Relaxed surfaces of MoSi2N4 (P63/mmc)

Miller indices refer to the conventional cell with roughly a = 2.9 Å, c = 19.7 Å. A slab's termination, or an adsorbate's site, needn't be the most stable one. Unless it was free, the lattice is the bulk crystal's, which may come from another functional.

A (0001) slab (2 Mo, 8 N and 4 Si atoms), relaxed in r2SCAN+rVV10:
14
Lattice="2.8921 0 0 -1.446 2.5046 0 0 0 31.3529" pbc="T T F"
N 1.446 0.835 7.282
Si 0 1.67 7.777
N 0 1.67 9.512
Mo 0 0 10.756
N 0 1.67 12
Si 0 1.67 13.734
N 1.446 0.835 14.225
N 0 1.67 17.128
Si 1.446 0.835 17.619
N 1.446 0.835 19.353
Mo 0 0 20.597
N 1.446 0.835 21.841
Si 1.446 0.835 23.575
N 0 1.67 24.071
